Relaxed structures: PtSc on amorphous SiO2

The learned potential PET-MAD made the oxide and the electrode by melting and quenching. DFT then relaxed the atoms toward forces of 0.1 eV/Å.

A periodic stack of oxide and electrode (O68Pt31Sc30Si34), relaxed in r2SCAN:
163
Lattice="10.5 0 0 0 10.5 0 0 0 25.5682" pbc="T T T"
Si 2.742 7.081 0.163
O 6.941 7.563 0.317
O 9.404 8.681 0.332
O 2.388 5.516 0.436
Si 5.529 8.362 0.548
O 8.893 3.117 0.605
Si 3.365 2.269 0.862
Si 8.316 7.815 1.14
O 6.926 1.417 1.226
O 2.221 8.086 1.32
O 9.042 6.427 1.633
O 2.595 1.127 1.705
Si 8.302 2.107 1.751
O 4.039 3.29 1.918
O 9.375 0.91 2.089
O 5.283 8.54 2.154
O 7.854 8.448 2.574
O 0.459 9.22 2.809
Si 1.978 8.557 2.856
O 7.968 2.901 3.148
Si 10.219 0.116 3.229
Si 9.183 6.143 3.201
Si 2.455 0.872 3.294
Si 6.404 8.803 3.28
Si 4.07 3.348 3.53
O 2.869 9.802 3.463
O 10.108 4.828 3.627
O 2.336 7.239 3.735
O 6.661 10.35 3.713
O 0.916 1.071 3.769
O 3.439 4.766 3.926
O 7.794 6.015 4.039
O 3.259 2.03 4.109
O 5.555 3.163 4.072
O 10.091 7.109 4.235
Si 7.073 2.973 4.522
O 9.25 10.345 4.51
O 5.983 8.054 4.636
Si 2.913 6.071 4.732
Si 7.702 0.122 4.928
Si 0.072 5.698 4.958
O 7.378 1.627 5.384
O 1.538 5.498 5.5
O 7.329 4.125 5.638
Si 7.86 5.634 5.638
O 3.898 6.554 5.849
O 7.444 9.558 6.136
O 9.469 5.471 6.173
Si 6.189 8.296 6.273
O 7.173 6.8 6.542
Sc 10.441 9.405 7.085
Sc 1.933 2.058 7.291
Pt 9.861 1.466 7.811
Sc 3.471 6.705 7.79
Pt 2.507 9.923 7.914
Sc 7.431 0.051 8.187
Pt 5.039 8.935 8.192
Sc 0.018 5.014 8.287
Pt 3.583 3.944 8.625
Sc 7.155 7.073 8.799
Pt 0.974 7.45 8.836
Sc 4.048 1.2 9.418
Pt 9.081 8.878 9.392
Sc 0.726 0.209 9.618
Pt 1.3 2.829 9.735
Pt 8.54 5.153 10.004
Pt 4.853 6.629 10.135
Pt 6.587 1.475 10.165
Sc 9.089 2.639 10.189
Sc 5.884 4.154 10.209
Sc 2.446 5.35 10.537
Sc 2.827 8.504 10.575
Sc 5.82 9.289 10.804
Sc 10.092 7.041 11.249
Pt 3.536 3.07 11.604
Pt 7.349 7.257 11.606
Sc 8.53 10.117 11.81
Pt 3.848 0.196 12.05
Pt 0.416 4.344 12.008
Pt 0.641 9.527 12.024
Sc 1.393 1.634 12.384
Sc 8.427 4.766 12.741
Pt 4.54 7.782 12.718
Pt 6.477 1.102 12.807
Pt 1.818 6.915 12.755
Pt 9.18 2.118 12.91
Pt 5.94 3.906 12.904
Sc 3.569 5.104 13.537
Pt 8.685 8.333 13.735
Sc 2.557 9.21 13.988
Sc 4.221 2.017 14.148
Pt 10.279 6.176 14.308
Sc 6.455 6.45 14.261
Sc 6.273 9.563 14.43
Sc 10.052 0.048 14.604
Sc 0.257 3.657 14.768
Sc 7.448 2.587 15.044
Pt 2.01 1.133 15.494
Pt 4.273 7.449 15.486
Pt 2.758 3.774 15.714
Pt 5.376 4.399 15.682
Pt 8.174 5.141 15.76
Sc 1.866 6.423 15.946
Pt 5.569 1.044 16.249
Sc 8.889 7.738 16.229
Pt 1.088 8.98 16.2
Pt 9.677 1.793 16.428
Sc 3.657 9.717 16.892
Pt 6.291 8.638 17.154
Sc 7.847 0.261 17.408
Sc 6.07 6.091 17.663
O 3.814 9.867 18.983
Si 5.294 8.927 19.324
O 8.318 0.254 19.597
O 6.337 6.345 19.646
O 10.273 8.764 19.623
O 3.637 1.917 19.721
O 4.988 4.224 19.697
Si 3.285 0.405 20.138
O 6.021 10.163 20.199
O 1.708 0.096 20.259
O 6.288 2.175 20.265
Si 4.785 2.81 20.429
Si 8.996 9.45 20.406
Si 7.04 0.81 20.563
Si 5.712 5.34 20.68
O 4.632 8.251 20.763
Si 0.772 9.415 20.792
O 7.909 8.447 21.038
O 3.974 0.16 21.584
O 9.988 10.092 21.559
O 6.853 4.638 21.693
O 4.465 5.674 21.732
O 1.473 8.323 21.758
O 7.752 0.866 22.002
O 4.343 3.083 21.983
Si 4.567 9.211 22.083
Si 7.351 8.223 22.567
Si 4.2 4.485 22.823
O 6.05 9.192 22.793
O 6.831 6.777 22.979
Si 6.864 5.185 23.244
Si 1.896 8.513 23.326
O 3.462 8.928 23.26
Si 8.149 1.331 23.496
O 9.071 2.654 23.526
O 2.75 4.583 23.539
O 8.679 8.441 23.458
O 5.449 4.646 23.89
O 0.704 9.41 24.014
O 6.717 1.523 24.215
O 8.109 4.867 24.245
O 1.939 7.249 24.323
O 8.99 0.295 24.4
Si 9.627 9.324 24.412
Si 9.236 3.772 24.699
O 0.247 4.4 24.69
Si 1.872 4.406 24.905
Si 5.994 0.964 25.541
O 4.535 1.632 25.547
O 2.26 2.961 25.503
O 4.324 7.452 25.546
O 5.756 9.857 25.537

A periodic stack of oxide and electrode (O68Pt31Sc30Si34), relaxed in r2SCAN:
163
Lattice="10.5 0 0 0 10.5 0 0 0 26.7335" pbc="T T T"
O 3.938 10.457 0.123
O 1.457 5.774 0.273
O 3.01 3.702 0.742
O 5.73 8.702 0.917
Si 7.119 7.903 1.019
O 8.296 8.971 1.28
O 0.007 7.696 1.403
Si 4.649 9.798 1.398
Si 0.845 6.34 1.678
O 1.971 1.553 1.928
O 10.363 10.383 1.955
Si 9.691 8.921 2.093
O 3.45 8.956 2.092
Si 2.817 2.937 2.177
O 7.071 6.808 2.24
O 5.372 0.45 2.271
O 10.43 5.159 2.334
Si 0.639 1.066 2.738
O 2 6.797 2.725
O 4.208 2.633 2.913
O 10.278 2.446 2.993
O 4.562 6.677 2.979
Si 3.286 7.686 3.077
O 1.954 3.84 3.215
Si 0.338 3.949 3.368
Si 6.036 7.123 3.446
Si 5.079 1.417 3.55
O 9.443 8.601 3.659
O 6.115 8.775 3.727
O 1.09 0.352 4.122
O 6.382 2.069 4.269
O 4.198 0.491 4.579
O 3.254 8.341 4.551
O 7.798 4.409 4.785
O 10.398 4.4 4.852
O 6.346 6.844 5.043
Si 9.308 8.319 5.238
Si 6.399 8.492 5.334
Si 6.9 3.148 5.424
Si 3.789 9.639 5.381
Si 9.083 5.08 5.547
O 9.337 6.712 5.466
Si 1.006 0.095 5.708
O 7.885 8.908 5.799
O 0.033 9.189 5.97
O 5.64 3.729 6.212
O 5.161 9.137 6.17
O 2.452 9.981 6.256
O 0.623 1.386 6.511
O 7.966 2.434 6.455
O 8.968 4.724 7.145
Si 8.486 3.115 7.909
Sc 0.953 8.572 7.961
Sc 5.295 4.001 8.118
Sc 1.227 2.229 8.232
Sc 9.495 5.777 9.028
Pt 1.61 6.305 8.987
Pt 8.959 8.358 9.359
Sc 5.907 7.899 9.453
Pt 6.911 2.621 9.637
Pt 3.372 8.437 9.599
Pt 1.666 10.498 9.554
Pt 3.372 3.039 9.746
Pt 4.101 5.747 9.769
Pt 7.08 10.37 9.758
Pt 9.861 3.104 9.87
Sc 4.466 0.573 9.985
Pt 7.066 5.506 10.061
Sc 9.619 0.345 10.208
Sc 0.776 8.061 10.963
Sc 1.461 4.842 11.158
Sc 1.679 1.825 11.416
Sc 5.331 4.014 11.515
Sc 8.045 7.624 11.795
Pt 5.406 9.316 11.902
Sc 3.982 7.188 11.989
Sc 7.107 0.985 12.158
Sc 8.848 4.277 12.167
Pt 2.68 9.855 12.239
Pt 4.368 1.651 12.471
Pt 9.753 1.715 12.579
Pt 10.102 9.538 12.878
Pt 10.267 6.449 13.016
Pt 1.043 3.576 13.524
Pt 5.264 5.63 13.711
Pt 2.497 5.837 13.722
Pt 6.554 2.978 13.931
Pt 7.196 9.145 13.959
Sc 1.822 8.287 14.234
Sc 1.675 0.934 14.27
Sc 3.681 3.467 14.369
Pt 4.595 8.482 14.72
Sc 5.219 0.586 14.809
Sc 8.755 0.643 14.898
Sc 7.54 5.479 14.943
Pt 9.22 3.279 14.964
Sc 9.373 8.131 15.083
Sc 0.256 5.431 15.558
Sc 4.113 6.324 16.107
Pt 0.544 10.018 16.217
Pt 3.19 1.797 16.398
Sc 7.214 2.771 16.648
Sc 6.729 8.707 16.626
Pt 2.373 4.443 16.808
Sc 3.166 9.626 16.783
Sc 0.488 2.302 16.887
Pt 1.629 7.324 16.9
Pt 8.519 6.684 17.15
Pt 6.279 5.211 17.302
Pt 8.391 0.145 17.394
Pt 5.648 0.804 17.374
Sc 4.399 3.521 18.075
Sc 10.072 8.473 18.192
O 0.204 2.743 19.152
O 8.489 4.036 20.115
Si 10.078 3.83 20.319
O 4.947 0.687 20.435
Si 0.811 1.757 20.399
O 2.415 1.861 20.379
O 5.944 5.522 20.401
O 0.399 0.193 20.502
O 0.041 8.012 20.471
O 4.509 3.365 20.726
O 0.214 5.295 20.719
Si 7.486 5.094 20.861
Si 3.905 1.864 20.962
O 8.396 6.405 21.168
Si 10.002 6.641 21.292
Si 0.327 9.371 21.432
O 0.085 2.762 21.477
Si 5.299 4.544 21.582
Si 5.023 0.072 21.962
O 6.82 4.213 22.13
O 4.314 9.127 22.115
O 1.677 9.168 22.303
O 9.471 9.408 22.333
O 3.991 1.297 22.498
O 6.438 0.12 22.734
O 4.311 5.066 22.733
O 10.277 7.052 22.867
Si 3.054 8.789 23.099
O 3.07 7.226 23.508
Si 9.382 8.282 23.536
O 7.963 7.576 23.829
O 0.213 1.29 23.927
Si 4.032 6.023 24.033
Si 6.576 0.14 24.369
O 3.273 9.665 24.429
O 5.471 6.648 24.485
O 8.081 0.644 24.758
O 9.879 9.226 24.787
Si 9.697 0.376 24.902
O 5.286 0.973 24.913
Si 6.726 7.593 24.889
O 6.291 9.147 24.926
O 3.282 5.162 25.195
Si 3.795 0.41 25.338
O 2.608 1.499 25.26
Si 1.046 1.91 25.257
O 1.148 3.514 25.572
O 10.463 1.057 26.213
Si 2.234 4.53 26.299
O 7.294 7.139 26.333

A periodic stack of oxide and electrode (O68Pt31Sc30Si34), relaxed in r2SCAN:
163
Lattice="10.5 0 0 0 10.5 0 0 0 26.9018" pbc="T T T"
O 0.76 2.298 0.191
Si 3.093 5.499 0.154
Si 1.585 9.731 0.266
O 1.048 8.272 0.617
O 1.552 5.67 0.671
Si 0.392 6.813 0.682
O 3.951 4.636 1.245
O 6.458 8.487 1.216
Si 4.032 3.001 1.321
O 1.488 0.198 1.565
Si 1.25 1.809 1.669
O 2.651 2.517 2.002
O 9.956 6.845 1.997
O 5.232 2.372 2.188
O 7.02 0.38 2.352
Si 6.838 9.264 2.582
O 0.13 2.192 2.775
Si 6.276 1.599 3.149
O 8.286 8.67 3.124
Si 9.451 7.551 3.36
O 5.506 9.06 3.521
O 7.261 2.789 3.686
O 8.767 6.367 4.233
O 0.315 7.972 4.219
Si 0.129 2.694 4.322
O 3.212 0.205 4.412
O 0.002 4.33 4.399
O 5.675 0.863 4.474
Si 4.702 10.031 4.587
O 1.543 2.264 4.91
O 2.44 6.322 4.971
O 9.278 2.162 5.118
Si 7.848 2.966 5.18
Si 9.565 5.366 5.204
Si 1.206 7.295 5.426
Si 2.626 1.247 5.571
O 4.533 4.591 5.725
O 8.361 4.444 5.851
O 4.516 9.122 5.911
O 3.928 2.087 6.072
O 6.586 2.825 6.217
Si 3.315 5.578 6.184
O 10.481 6.348 6.2
O 1.904 8.282 6.506
Si 4.889 3.254 6.685
O 1.873 0.544 6.776
O 2.231 4.774 7.026
O 3.997 6.811 7.097
Si 3.541 8.462 7.098
Sc 7.477 4.023 7.926
Sc 10.153 6.716 8.563
Sc 1.457 10.483 8.588
Sc 2.017 3.874 8.731
Sc 5.916 0.913 8.893
Pt 8.602 1.807 8.882
Pt 4.915 3.615 8.998
Pt 3.92 9.413 9.172
Pt 9.294 9.746 9.234
Pt 9.828 4.112 9.346
Sc 4.995 6.56 9.28
Pt 6.732 8.73 9.285
Pt 7.77 6.075 9.647
Pt 2.911 1.761 10.13
Pt 0.858 8.224 10.378
Pt 1.383 5.663 10.605
Sc 6.771 3.86 11.042
Sc 0.567 2.469 11.117
Sc 8.023 0.922 11.214
Sc 8.594 8.106 11.26
Pt 5.307 1.55 11.4
Sc 3.677 4.604 11.497
Sc 5.541 9.251 11.494
Pt 3.42 7.403 11.565
Sc 2.531 10.05 11.581
Pt 10.379 10.41 11.692
Sc 9.577 5.138 11.914
Pt 6.18 6.33 12.043
Pt 8.327 2.881 13.049
Pt 1.504 4.171 13.117
Sc 1.292 7.628 13.317
Pt 5.204 3.682 13.42
Sc 3.106 1.871 13.662
Pt 9.095 7.074 13.766
Pt 6.77 8.717 13.772
Pt 4.036 9.721 13.773
Sc 6.232 1.131 13.968
Sc 9.064 9.917 14.016
Sc 4.515 7.019 14.112
Pt 1.237 10.446 14.114
Sc 0.04 2.29 14.319
Sc 7.336 5.039 14.362
Sc 0.223 5.359 15.249
Sc 3.928 4.03 15.738
Pt 2.416 6.817 15.779
Pt 8.436 2.564 15.905
Pt 4.433 1.238 15.975
Pt 0.062 8.408 15.951
Pt 7.216 0.017 16.201
Pt 5.222 8.686 16.221
Sc 2.634 9.532 16.183
Pt 1.733 1.943 16.342
Sc 7.853 7.838 16.281
Pt 6.213 4.933 16.842
Sc 9.826 0.359 16.87
Pt 8.86 5.296 17.031
Pt 1.896 4.663 17.381
Sc 4.406 6.643 17.527
Sc 6.342 2.295 17.616
Sc 10.292 3.217 17.846
Sc 0.419 6.877 18.017
O 6.421 2.183 19.556
Si 9.77 1.036 19.691
O 10.413 2.673 19.97
O 0.654 7.696 20.441
O 0.379 10.463 20.355
O 8.503 1.049 20.741
O 1.064 5 20.716
Si 6.909 1.406 20.849
O 6.078 10.494 21.03
Si 0.328 3.607 21.226
Si 0.41 9.164 21.292
Si 1.127 6.449 21.455
O 2.597 6.822 22.031
O 9.47 9.029 21.994
O 9.552 4.092 22.135
O 1.299 2.768 22.222
O 4.351 8.789 22.206
O 6.666 2.225 22.27
O 1.669 9.204 22.334
Si 5.635 9.761 22.397
O 0.053 6.437 22.665
Si 2.935 8.253 22.77
O 6.926 8.888 22.904
Si 8.495 9.138 23.269
Si 9.929 5.104 23.365
O 5.195 0.43 23.455
Si 5.916 1.89 23.665
Si 1.181 2.902 23.841
O 8.61 0.098 23.953
O 4.945 3.097 24.149
O 0.67 4.416 24.166
O 8.694 5.492 24.318
O 3.015 8.078 24.38
O 9.013 8.071 24.353
O 0.079 1.924 24.468
O 2.537 2.481 24.565
O 6.858 1.703 24.97
Si 3.786 3.208 25.272
Si 8.739 6.803 25.294
Si 7.941 0.59 25.353
O 3.303 4.714 25.639
O 5.291 8.558 25.642
Si 3.728 8.281 25.83
Si 0.031 1.371 25.978
O 0.688 10.391 25.997
O 7.381 7.075 26.116
O 7.46 9.777 26.132
O 9.964 6.559 26.299
O 8.977 1.293 26.361
Si 6.635 8.463 26.518
O 3.09 9.55 26.608
O 4.165 2.48 26.678
O 3.633 6.987 26.79

A periodic stack of oxide and electrode (O68Pt31Sc30Si34), relaxed in r2SCAN:
163
Lattice="10.5 0 0 0 10.5 0 0 0 25.9389" pbc="T T T"
Si 7.196 4.142 0.026
O 5.939 5.152 0.061
O 10.497 2.965 0.549
O 8.56 4.858 0.502
Si 4.439 5.58 0.506
O 2.583 2.3 0.802
O 6.941 2.881 1.015
O 0.531 5.49 1.099
O 8.443 9.593 1.076
Si 9.91 4.329 1.208
O 4.344 7.002 1.295
Si 3.286 8.235 1.306
O 3.897 4.461 1.53
O 1.822 7.699 1.729
Si 3.434 2.984 1.987
Si 0.608 6.738 2.135
O 9.687 7.529 2.112
O 4.759 2.065 2.187
O 3.728 9.388 2.336
Si 6.297 2.488 2.443
Si 9.079 8.986 2.441
O 9.577 4.133 2.784
O 10.291 9.808 3.127
O 7.187 1.344 3.192
O 2.501 3.114 3.277
O 6.223 3.748 3.499
O 7.834 9.002 3.497
O 0.732 6.056 3.608
O 6.982 6.539 3.565
Si 3.937 9.467 3.936
Si 10.251 4.843 4.092
Si 6.749 8.053 4.187
O 1.099 1.188 4.336
O 5.265 8.574 4.257
O 4.218 0.48 4.42
Si 0.05 0.012 4.581
Si 1.719 2.661 4.635
O 2.677 8.854 4.697
Si 7.693 1.198 4.761
O 0.507 3.716 4.907
O 9.11 0.566 5.021
O 9.066 5.496 4.994
Si 7.576 6.019 4.999
Si 6.393 3.545 5.101
O 7.765 2.726 5.334
O 6.529 0.414 5.58
Si 5.011 1.006 5.735
O 5.209 2.663 5.748
O 7.227 7.49 5.718
O 6.56 5.01 5.783
O 0.481 9.529 5.817
O 2.637 2.694 5.895
Si 1.88 8.57 6.149
O 4.24 0.706 7.082
Sc 3.429 2.801 7.637
Sc 6.252 6.867 7.767
Sc 2.443 6.801 8.062
Sc 0.219 9.797 8.316
Pt 8.201 8.494 8.515
Pt 10.435 6.941 8.603
Sc 3.359 10.17 8.589
Pt 1.456 4.456 8.838
Pt 8.489 0.618 9.033
Sc 6.567 3.705 9.103
Pt 4.341 5.04 9.068
Pt 1.676 1.682 9.329
Sc 9.79 2.939 9.334
Pt 8.234 5.704 9.417
Pt 4.434 7.874 9.433
Pt 4.763 1.753 9.931
Sc 6.288 9.849 9.865
Pt 1.676 8.492 10.307
Sc 0.643 5.932 10.912
Sc 6.132 6.488 10.912
Pt 10.498 0.214 11.024
Pt 7.526 2.134 10.967
Sc 8.997 8.404 10.954
Sc 2.816 3.471 11.069
Pt 3.252 6.109 11.491
Pt 2.75 0.47 11.553
Pt 5.541 3.942 11.625
Pt 0.165 3.019 11.836
Sc 3.999 8.662 11.984
Sc 8.397 4.45 12.196
Pt 6.701 9.139 12.446
Sc 5.311 1.188 12.498
Sc 8.692 0.731 12.902
Sc 0.9 9.039 12.996
Pt 9.605 6.872 13.057
Pt 6.874 6.557 13.447
Sc 1.718 1.671 13.726
Sc 0.972 5.055 13.821
Sc 4.476 5.057 13.778
Pt 6.786 2.844 14.011
Pt 2.736 7.298 14.136
Pt 3.708 10.286 14.124
Pt 9.559 2.971 14.459
Sc 8.371 8.611 14.994
Pt 10.457 0.169 15.113
Sc 5.176 7.82 15.114
Pt 6.229 10.313 15.141
Sc 7.902 4.997 15.401
Pt 2.588 3.607 15.47
Sc 4.742 2.114 15.566
Pt 0.333 7.687 15.611
Sc 8.1 1.315 16.035
Sc 2.231 9.504 15.988
Pt 4.878 5.079 16.306
Pt 10.434 5.025 16.405
Sc 0.562 2.441 16.599
Sc 2.407 6.082 16.554
Pt 6.758 6.801 17.047
Pt 9.286 9.713 17.35
Sc 6.739 9.318 17.553
Sc 9.269 7.084 17.756
O 4.774 4.038 18.832
O 2.413 2.396 19.776
O 7.319 3.313 19.779
O 10.156 3.418 19.854
Si 3.554 3.627 19.893
Si 5.914 4.121 20.062
O 2.279 4.699 20.085
O 8.924 1.199 20.395
Si 1.222 3.433 20.37
Si 8.726 2.813 20.474
O 6.288 5.624 20.581
O 10.352 9.3 20.611
O 8.444 7.187 20.664
O 4.731 3.492 21.078
Si 9.589 0.096 21.352
Si 9.386 8.259 21.457
Si 7.209 6.517 21.56
O 8.502 3.15 22.032
O 1.071 3.168 21.954
O 8.527 9.546 22.069
O 6.524 7.779 22.313
O 10.476 0.793 22.515
O 10.125 7.402 22.607
O 7.812 5.588 22.723
O 1.986 5.345 22.878
Si 8.454 4.206 23.246
Si 1.027 4.104 23.256
O 3.055 7.631 23.406
O 4.826 9.592 23.463
O 9.996 4.466 23.661
Si 6.15 8.6 23.665
O 0.843 9.272 23.926
Si 0.226 0.254 24.033
Si 2.449 6.299 24.081
Si 0.095 7.85 24.104
O 7.527 3.647 24.446
Si 3.978 8.524 24.376
O 1.722 3.521 24.571
O 7.19 9.389 24.577
O 5.327 7.605 24.676
O 9.329 0.226 24.834
O 1.065 6.779 24.783
O 1.22 1.099 24.935
O 9.333 8.059 25.079
O 3.44 5.651 25.163
Si 8.549 9.441 25.415
Si 1.359 2.48 25.741
O 3.241 8.909 25.756

A periodic stack of oxide and electrode (O68Pt31Sc30Si34), relaxed in r2SCAN:
163
Lattice="10.5 0 0 0 10.5 0 0 0 25.8893" pbc="T T T"
Si 0.493 5.932 0.096
O 7.131 9.945 0.34
O 3.998 8.39 0.355
O 0.894 1.699 0.529
Si 10.487 3.062 0.578
O 0.678 4.493 0.825
O 0.477 9.591 0.855
Si 5.369 5.164 1.183
O 0.02 7.016 1.203
O 3.973 5.963 1.365
O 6.722 6.103 1.428
O 9.329 2.899 1.718
Si 3.68 7.538 1.685
Si 0.656 8.343 1.879
Si 7.319 10 1.948
O 2.192 7.923 2.16
O 8.78 0.098 2.31
O 5.73 4.303 2.567
O 7.255 8.499 2.559
O 6.165 0.327 2.774
Si 6.939 5.394 2.917
O 4.659 7.957 2.881
Si 9.171 3.386 3.265
O 8.384 4.801 3.253
O 10.429 8.802 3.263
Si 6.108 7.976 3.586
Si 9.76 10.259 3.571
O 0.45 0.868 3.672
O 0.172 3.486 3.897
O 6.547 6.485 4.063
O 8.341 2.397 4.249
Si 5.635 0.124 4.314
O 4.058 0.454 4.466
Si 0.677 2.142 4.681
O 5.957 9.08 4.755
O 8.884 10.405 4.948
O 2.223 2.283 5.074
O 6.408 1.082 5.366
Si 8.633 1.426 5.569
Si 3.296 1.217 5.686
O 10.197 1.908 5.971
O 4.438 2.197 6.396
O 2.594 0.232 6.724
Si 6.149 1.665 6.967
O 7.888 1.7 7.009
Pt 6.967 4.848 7.358
Sc 4.226 3.841 7.598
O 5.554 0.332 7.827
O 4.889 8.116 7.978
Pt 1.202 5.122 8.491
Sc 9.197 6.081 8.452
Sc 2.01 0.127 8.58
Si 5.557 9.44 8.801
Sc 6.077 6.716 8.89
Sc 3.046 7.647 8.875
Pt 0.319 8.032 8.954
Sc 10.338 2.719 9.134
Pt 7.857 8.84 9.09
Pt 2.519 2.765 9.448
Sc 7.055 3.693 9.582
Sc 4.856 1.523 9.723
Pt 3.737 5.344 9.79
Pt 10.138 10.469 9.86
Pt 7.778 1.15 9.999
Pt 3.925 9.688 10.517
Sc 0.944 6.023 10.877
Pt 8.843 5.123 11.239
Pt 6.022 5.388 11.291
Sc 9.025 8.149 11.272
Pt 1.573 8.648 11.494
Sc 1.505 0.931 11.567
Pt 0.654 3.466 11.62
Pt 6.34 8.083 11.746
Pt 6.083 2.724 11.919
Sc 3.506 3.571 11.921
Sc 6.445 0.117 12.108
Sc 3.851 7.033 12.104
Sc 8.864 2.129 12.175
Pt 9.938 10.185 12.923
Pt 3.723 0.239 13.02
Sc 7.436 6.343 13.446
Pt 10.328 7.181 13.398
Pt 2.131 5.436 13.476
Sc 10.079 4.552 13.807
Pt 5.038 4.734 13.816
Pt 1.99 2.288 13.948
Pt 7.562 3.716 14.247
Sc 1.924 9.007 14.173
Sc 5.336 8.93 14.358
Sc 5.238 1.954 14.486
Pt 7.612 0.702 14.666
Pt 3.803 6.836 15.104
Sc 8.9 8.848 15.093
Sc 10.371 1.218 15.182
Sc 3.105 4.071 15.571
Pt 3.533 0.057 15.81
Pt 8.724 6.141 15.852
Pt 0.442 3.824 16.114
Sc 0.868 6.654 16.186
Pt 6.489 7.872 16.431
Sc 5.932 5.304 16.461
Pt 0.777 9.524 16.577
Sc 7.655 2.927 16.77
Sc 6.241 0.02 16.908
Pt 4.778 2.569 16.992
Sc 3.367 8.284 17.157
Pt 8.958 0.445 17.564
Sc 2.296 1.443 17.569
Si 10.028 2.55 17.854
O 1.796 6.825 18.044
Sc 8.659 8.23 18.041
O 6.879 4.646 18.124
O 0.957 2.753 18.775
O 8.831 3.31 18.756
Si 7.691 4.249 19.465
Si 1.676 6.831 19.664
O 1.988 0.727 19.782
Si 9.263 0.304 19.933
O 8.373 7.78 19.904
O 2.244 8.384 19.983
Si 1.081 2.094 20.269
O 2.626 5.64 20.281
O 0.217 6.647 20.33
O 10.415 9.601 20.261
O 8.478 5.268 20.402
O 6.672 3.486 20.459
Si 1.501 9.755 20.484
O 10.143 1.565 20.687
Si 9.132 6.695 20.795
O 8.008 0.193 21.001
O 1.723 3.205 21.221
O 4.197 3.708 21.338
Si 2.761 4.464 21.415
Si 5.706 3.208 21.72
O 5.993 1.629 22.047
O 1.914 10.079 21.995
Si 7.422 0.872 22.342
O 8.998 6.823 22.412
O 2.376 5.201 22.817
O 8.523 1.931 22.939
O 6.014 4.035 23.061
O 1.635 7.834 23.304
Si 2.034 9.422 23.455
O 7.233 10.318 23.552
Si 2.439 6.484 23.805
O 3.575 9.496 23.946
Si 8.704 6.66 24.005
O 3.988 6.902 23.974
O 7.518 5.607 24.351
O 1.111 10.335 24.404
Si 8.747 2.146 24.523
Si 6.634 4.261 24.524
O 5.956 8.366 24.508
O 8.465 8.159 24.617
O 9.986 6.018 24.738
Si 4.392 8.303 24.686
Si 7.267 9.248 24.761
O 9.905 3.189 24.945
O 7.387 2.897 25.033
O 9.292 0.744 25.226
O 1.936 6.202 25.31
O 5.449 4.479 25.623
Si 0.316 0.327 25.725
